Relaxed surfaces of Bi2Ba6O11 (P1)

Miller indices refer to the conventional cell with roughly a = 6.4 Å, b = 6.3 Å, c = 9.1 Å, alpha = 89.0°, beta = 89.4°, gamma = 90.6°. A slab's termination, or an adsorbate's site, needn't be the most stable one. Unless it was free, the lattice is the bulk crystal's, which may come from another functional.

A (1-10) slab (18 Ba, 6 Bi and 33 O atoms), relaxed in r2SCAN with the first 22 atoms held:
57
Lattice="8.9399 0 0 0.1253 9.0769 0 0 0 29.3233" pbc="T T F"
O 4.016 2.165 12.071
O 6.48 0.456 12.35
O 8.917 6.534 12.437
O 0.113 3.837 13.696
O 4.132 8.837 13.944
Ba 6.767 7.205 13.98
Ba 2.151 7.138 14.086
Ba 2.375 2.187 14.184
Ba 6.906 2.193 14.32
O 0.42 0.301 14.38
O 2.744 4.766 15.31
O 6.397 4.954 15.399
O 4.65 2.654 15.611
O 7.042 8.916 15.941
Ba 0.088 4.663 16.105
Bi 4.56 4.62 16.304
O 0.556 7.124 16.323
Bi 8.934 0.141 16.446
Ba 4.469 0.17 16.399
O 8.486 2.232 16.608
O 2.01 0.524 16.887
O 4.447 6.601 16.973
O 4.582 3.798 9.331
O 4.484 5.276 9.271
O 8.93 7.912 9.466
Ba 2.285 7.008 9.629
Ba 6.595 7.002 9.716
O 4.857 0.262 9.838
Ba 2.552 2.241 9.912
Ba 6.542 2.241 9.94
O 0.112 2.627 10.875
O 7.034 4.63 11.132
O 1.958 4.805 11.06
O 2.557 8.868 11.407
Ba 8.911 0.052 11.707
Bi 8.985 4.546 11.802
Ba 4.49 4.689 11.826
Bi 4.45 0.067 11.923
O 5.028 7.1 11.885
O 4.571 3.896 18.231
Ba 6.654 7.201 18.5
Ba 2.347 7.252 18.522
O 8.686 8.937 18.581
Ba 6.85 2.271 18.72
O 4.9 0.42 18.772
Ba 2.352 2.214 18.874
O 7.617 4.919 19.313
O 1.835 4.9 19.718
O 0.082 2.553 20.417
O 4.617 7.124 20.419
O 2.419 0.02 20.507
Ba 4.393 4.676 20.638
Bi 4.511 0.128 20.743
Bi 0.083 4.573 20.771
O 4.309 2.189 20.984
Ba 8.905 0.199 21.147
O 6.486 0.041 21.266

A (1-10) slab (36 Ba, 12 Bi and 66 O atoms), relaxed in r2SCAN with the first 44 atoms held:
114
Lattice="9.0778 0 0 -0.2468 17.8782 0 0 0 29.4098" pbc="T T F"
O 2.096 4.953 12.071
O 1.973 13.892 12.071
O 6.533 0.113 12.437
O 0.422 2.466 12.35
O 6.41 9.052 12.437
O 0.299 11.405 12.35
O 3.715 8.879 13.696
O 3.592 17.818 13.696
O 8.769 4.929 13.944
O 8.646 13.868 13.944
Ba 7.174 2.272 13.98
Ba 7.051 11.211 13.98
Ba 7.044 6.887 14.086
Ba 6.921 15.826 14.086
Ba 2.096 6.595 14.184
Ba 1.973 15.534 14.184
Ba 2.165 2.064 14.32
Ba 2.041 11.003 14.32
O 0.184 8.523 14.38
O 0.06 17.462 14.38
O 4.68 6.262 15.31
O 4.557 15.201 15.31
O 4.918 2.611 15.399
O 4.795 11.551 15.399
O 2.595 4.326 15.611
O 2.471 13.265 15.611
O 8.889 2.021 15.941
O 8.766 10.96 15.941
Ba 4.54 8.916 16.105
Ba 4.417 17.855 16.105
Bi 4.559 4.443 16.304
O 7.007 8.482 16.323
Bi 4.435 13.382 16.304
O 6.884 17.421 16.323
Bi 0.141 0.008 16.446
Ba 0.108 4.473 16.399
Bi 0.018 8.947 16.446
Ba -0.015 13.412 16.399
O 2.225 0.484 16.608
O 2.102 9.424 16.608
O 0.428 6.936 16.887
O 0.304 15.876 16.887
O 6.539 4.583 16.973
O 6.415 13.522 16.973
O 3.757 4.413 9.342
O 5.235 4.498 9.29
O 7.89 0.074 9.493
O 7.718 9.072 9.486
O 3.742 13.36 9.558
Ba 6.905 6.723 9.666
Ba 6.82 15.719 9.689
Ba 6.972 2.427 9.762
O 0.205 4.07 9.842
Ba 6.822 11.307 9.75
O 0.074 13.042 9.823
Ba 2.233 2.431 9.944
Ba 2.179 6.419 9.914
Ba 2.201 11.471 9.881
Ba 2.171 15.252 9.851
O 2.535 8.857 10.842
O 2.423 17.793 10.841
O 4.713 7.018 11.093
O 4.625 15.959 11.111
O 4.607 1.977 11.168
O 4.522 10.896 11.157
O 8.8 6.51 11.402
O 8.618 15.452 11.452
Ba 0.117 0.01 11.708
Ba -0.028 8.983 11.695
Bi 4.555 0.007 11.803
Bi 4.426 8.945 11.807
O 6.907 12.966 11.813
O 7.048 4.027 11.891
Bi 0.012 4.493 11.923
Ba 4.625 4.506 11.86
Bi -0.117 13.431 11.907
Ba 4.469 13.427 11.957
O 3.674 13.455 18.218
O 3.86 4.391 18.251
Ba 7.143 2.368 18.454
Ba 7.046 15.629 18.526
O 8.93 0.381 18.585
Ba 7.125 6.734 18.551
O 8.862 9.345 18.58
Ba 7.121 11.35 18.623
Ba 2.21 2.102 18.705
O 4.615 7.772 18.679
O 0.286 3.862 18.762
Ba 2.159 6.544 18.82
Ba 1.966 11.133 18.762
O 0.207 13.159 18.779
Ba 1.993 15.603 18.876
O 4.614 10.898 19.614
O 4.69 16.285 19.609
O 4.897 1.627 19.715
O 7.024 4.502 20.343
Bi 4.556 8.993 20.278
O 2.525 -0.001 20.447
O 0.043 6.47 20.442
O 6.956 13.362 20.526
Ba 4.475 13.485 20.628
O 8.86 15.512 20.566
Ba 4.604 4.095 20.699
Bi 0.031 4.397 20.713
O 2.606 8.785 20.702
Bi -0.043 13.428 20.779
O 2.122 4.469 20.874
Bi 4.278 17.842 20.895
O 0.007 11.375 20.994
O 2.003 13.668 21.024
O 6.332 8.591 21.074
Ba 0.154 0.08 21.173
Ba -0.091 8.912 21.185
O 8.907 2.49 21.406

A (001) slab (24 Ba, 8 Bi and 44 O atoms), relaxed in r2SCAN with the first 38 atoms held:
76
Lattice="6.3692 0 0 -0.1898 12.7367 0 0 0 33.9518" pbc="T T F"
O 1.766 1.101 12.945
O 5.231 1.771 12.895
O 1.671 7.469 12.945
O 5.136 8.14 12.895
Bi 6.356 0.021 13.24
Bi 6.261 6.39 13.24
Ba 3.154 3.169 13.269
Ba 3.059 9.538 13.269
O 1.063 4.638 13.43
O 0.968 11.006 13.43
O 4.529 5.267 13.615
O 4.434 11.635 13.615
O 0.164 0.475 15.328
Ba 6.18 3.128 15.319
Ba 2.808 6.364 15.322
O 0.069 6.844 15.328
Ba 6.085 9.496 15.319
Ba 2.713 12.732 15.322
O 3.562 2.513 15.765
O 3.467 8.881 15.765
O 1.729 4.413 16.976
O 1.634 10.781 16.976
Bi 3.111 3.084 17.72
Bi 3.016 9.453 17.72
Ba 0.022 6.13 17.766
Ba -0.073 12.499 17.766
O 5.092 3.682 17.881
O 4.997 10.05 17.881
O 2.463 1.144 18.067
O 2.368 7.512 18.067
O 2.693 3.654 19.691
O 2.598 10.023 19.691
O 5.881 5.976 20.223
O 5.786 12.344 20.223
Ba -0.014 3.27 20.271
Ba 3.095 6.276 20.339
Ba -0.109 9.638 20.271
Ba 3 12.644 20.339
O 5.434 2.792 8.64
O 2.639 5.244 8.618
Ba 0.285 6.112 8.697
Bi 2.804 9.572 8.686
Ba 0.317 0.351 8.8
Bi 3.458 3.358 8.996
O 1.205 8.344 9.101
O 1.856 11.303 9.23
O 2.152 1.834 9.551
O 3.73 9.343 10.508
O 3.836 3.87 10.899
O 6.158 6.004 11.066
Ba -0.045 9.621 11.132
O 5.851 12.4 11.077
Ba 3.378 6.488 11.228
Ba 0.085 3.271 11.273
Ba 3.133 12.645 11.251
O 1.617 1.061 21.995
O 5.087 1.802 22.005
O 1.52 7.422 22.049
O 5.014 8.194 22.029
Bi 6.188 0.004 22.323
Bi 6.051 6.364 22.349
Ba 2.895 9.568 22.349
Ba 2.93 3.198 22.376
O 0.733 10.93 22.444
O 0.738 4.546 22.559
O 4.2 5.411 22.674
O 4.203 11.693 22.679
Ba 5.998 9.408 24.312
Ba 2.744 0.126 24.42
O 0.092 0.409 24.371
Ba 5.829 2.915 24.39
Ba 2.545 6.518 24.388
O -0.047 6.807 24.383
O 3.396 2.481 24.741
O 3.511 8.967 25.002
O 2.138 9.265 24.981

A (-112) slab (24 Ba, 8 Bi and 44 O atoms), relaxed in r2SCAN with the first 31 atoms held:
76
Lattice="8.9399 0 0 0.1251 12.7395 0 0 0 29.023" pbc="T T F"
O 6.916 0.136 12.193
O 1.926 7.296 12.223
Ba 4.557 6.589 12.511
Ba 2.374 3.035 12.632
Bi 0.09 6.416 12.62
Ba 4.468 0.042 12.75
Ba 6.905 2.942 12.731
Ba 2.297 9.887 12.83
Bi 9.059 12.727 12.763
Ba 6.621 9.764 12.857
O 2.135 12.682 13.344
O 0.113 4.541 13.464
O 4.65 2.347 13.966
O 8.602 11.057 13.967
O 8.486 1.34 14.365
O 5.025 8.161 14.417
O 8.917 7.331 14.501
O 5.015 11.128 14.658
O 2.743 4.043 15.259
O 2.571 9.691 15.425
O 6.396 4.112 15.455
Ba 0.088 3.405 15.743
Bi 4.56 3.232 15.852
Ba 6.97 12.59 15.864
Bi 4.589 9.543 15.995
Ba 0.124 9.597 15.982
Ba 2.561 12.498 15.964
Ba 2.151 6.58 16.089
Ba 6.767 6.703 16.062
O 6.605 9.498 16.576
O 4.583 1.357 16.696
O 0.068 0.599 8.545
O 8.93 7.574 8.653
Ba 9.005 9.974 8.809
O 2.531 9.891 9.023
O 2.536 3.849 9.222
O 6.571 10.231 9.187
Ba 0.197 3.052 9.283
Ba 7.045 6.431 9.52
Ba 2.079 6.625 9.48
Bi 4.567 9.626 9.547
Ba 6.873 0.203 9.621
O 6.695 3.077 9.598
Bi 4.547 3.326 9.696
Ba 2.151 12.67 9.747
O 4.642 7.62 10.091
O 4.165 1.442 10.452
O 0.156 5.396 10.796
O 0.497 11.301 11.214
O 4.435 10.449 11.444
O 0.453 1.633 11.474
O 4.575 4.27 11.528
O 7.182 7.186 12.082
O 0.063 5.429 17.146
O 0.282 11.924 17.107
O 4.123 7.934 17.268
O 4.43 4.286 17.635
O 4.186 11.037 17.574
O 0.235 8.247 18.238
O 7.237 0.943 18.65
O 1.803 1.04 18.786
Bi 0.072 6.317 18.984
O 6.958 6.619 19.01
Bi 0.197 12.721 18.952
Ba 4.517 0.347 19.09
Ba 6.608 3.606 19.105
Ba 2.607 9.433 19.086
O 2.121 6.388 19.212
Ba 6.801 9.439 19.197
Ba 2.417 3.631 19.371
Ba 4.56 6.557 19.776
O 8.896 4.534 19.976
O 0.14 11.094 20.076
O 4.585 2.507 20.3
O 4.668 8.951 20.254
O 4.608 3.932 20.65

A (-112) slab (24 Ba, 8 Bi and 44 O atoms), relaxed in r2SCAN with the first 31 atoms held:
76
Lattice="8.9399 0 0 0.1251 12.7395 0 0 0 29.023" pbc="T T F"
O 6.916 0.136 12.193
O 1.926 7.296 12.223
Ba 4.557 6.589 12.511
Ba 2.374 3.035 12.632
Bi 0.09 6.416 12.62
Ba 4.468 0.042 12.75
Ba 6.905 2.942 12.731
Ba 2.297 9.887 12.83
Bi 9.059 12.727 12.763
Ba 6.621 9.764 12.857
O 2.135 12.682 13.344
O 0.113 4.541 13.464
O 4.65 2.347 13.966
O 8.602 11.057 13.967
O 8.486 1.34 14.365
O 5.025 8.161 14.417
O 8.917 7.331 14.501
O 5.015 11.128 14.658
O 2.743 4.043 15.259
O 2.571 9.691 15.425
O 6.396 4.112 15.455
Ba 0.088 3.405 15.743
Bi 4.56 3.232 15.852
Ba 6.97 12.59 15.864
Bi 4.589 9.543 15.995
Ba 0.124 9.597 15.982
Ba 2.561 12.498 15.964
Ba 2.151 6.58 16.089
Ba 6.767 6.703 16.062
O 6.605 9.498 16.576
O 4.583 1.357 16.696
O 0.046 0.524 8.52
O 8.894 7.647 8.709
Ba 8.981 10.024 8.777
O 2.705 10.054 8.854
O 6.371 10.376 8.977
Ba 0.215 3.005 9.271
O 2.489 3.987 9.273
Ba 7.06 6.347 9.536
Ba 2.06 6.568 9.489
Bi 4.567 9.623 9.546
Ba 6.835 0.304 9.626
Bi 4.535 3.358 9.669
O 6.733 3.044 9.82
Ba 2.147 12.701 9.756
O 4.652 7.624 9.971
O 4.087 1.488 10.481
O 0.148 5.399 10.801
O 0.501 11.255 11.204
O 4.446 10.433 11.411
O 0.468 1.596 11.452
O 4.54 4.328 11.504
O 7.178 7.198 12.064
O 0.06 5.427 17.133
O 0.28 11.927 17.09
O 4.127 7.923 17.254
O 4.434 4.287 17.634
O 4.183 11.027 17.562
O 0.242 8.228 18.209
O 7.21 0.918 18.618
O 1.839 1.032 18.723
Bi 0.206 12.724 18.945
Bi 0.075 6.304 18.975
O 6.964 6.617 19.006
Ba 4.517 0.336 19.086
Ba 6.61 3.584 19.098
Ba 2.596 9.432 19.087
O 2.122 6.378 19.202
Ba 6.819 9.434 19.199
Ba 2.421 3.614 19.364
Ba 4.563 6.553 19.76
O 8.899 4.515 19.956
O 0.183 11.042 20.014
O 4.674 8.948 20.241
O 4.587 2.503 20.304
O 4.613 3.927 20.65
